BiBr2I (C2/m)

This crystal was derived from ScBr2I (C2/m; itself a constructed crystal) by replacing Sc by Bi.

HSE06+D3: hybrid DFT (VASP), gave the structure
r2SCAN+D3(BJ): meta-GGA DFT (VASP), relaxed for itself
MACE-MPA-0+D3(BJ): machine-learned potential, relaxed for itself

Computing times, on virtual CPUs of a shared Intel Xeon server
Method | k-points | One run
HSE06+D3 (VASP) | 2×2×2 | not given
r2SCAN+D3(BJ) (VASP) | 5×5×4 | not given
r2SCAN (GPAW) | 5×5×4 | 4.7 min on 4 CPUs
DD-RSH-CAM (VASP) | 3×3×2 | not given
MACE-MPA-0+D3(BJ) | n/a | under 1 s on 1 CPU
One run is the wall time to compute the 8-atom cell from scratch, at fixed geometry with those k-points, plus any analysis of its bands, orbitals and charges, which differs between methods. One run of DD-RSH-CAM (VASP) leaves out the run for its permittivity. Semilocal runs correct the energies, forces and stresses of HSE06+D3 (VASP) for a coarse k-mesh, and a single run's time leaves them out.

Spin-orbit coupling is left out of the properties listed below, though the crystal holds Bi and I. The formation energy's elemental references include the Br2 molecule and the I2 molecule. HSE06+D3 (VASP): In tests on layered crystals, this functional mostly had a layer's own lattice within 1%, but put the layers 2 to 3% too far apart. The HSE06+D3 k-mesh is coarse, which can put its gap about 0.1 eV off.

The crystal is monoclinic (C2/m). Its primitive cell in POSCAR format:
BiBr2I
1.0
3.6201 -6.5324 0.0549
3.6201 6.5324 0.0549
-2.1897 0 6.776
Bi Br I
2 4 2
Direct
0.8329 0.1671 0
0.1671 0.8329 0
0.9231 0.5662 0.2406
0.0769 0.4338 0.7594
0.4338 0.0769 0.7594
0.5662 0.9231 0.2406
0.2349 0.2349 0.2675
0.7651 0.7651 0.7325

Band gap (eV): HSE06+D3 gives 3.32, r2SCAN+D3(BJ) gives 2.83
Formation energy (eV/atom): r2SCAN+D3(BJ) gives −0.952, MACE-MPA-0+D3(BJ) gives −0.984
Volume per atom (Å³): HSE06+D3 gives 40.26, r2SCAN+D3(BJ) gives 38.69, MACE-MPA-0+D3(BJ) gives 39.05
Bulk modulus (GPa): HSE06+D3 gives 9, r2SCAN+D3(BJ) gives 12, MACE-MPA-0+D3(BJ) gives 9

In HSE06+D3 the gap is direct; the valence edge is mainly Br p and I p; the conduction edge is mainly Bi p.

At 0 K, rev-vdW-DF2 in the program VASP finds no imaginary vibration at the zone centre.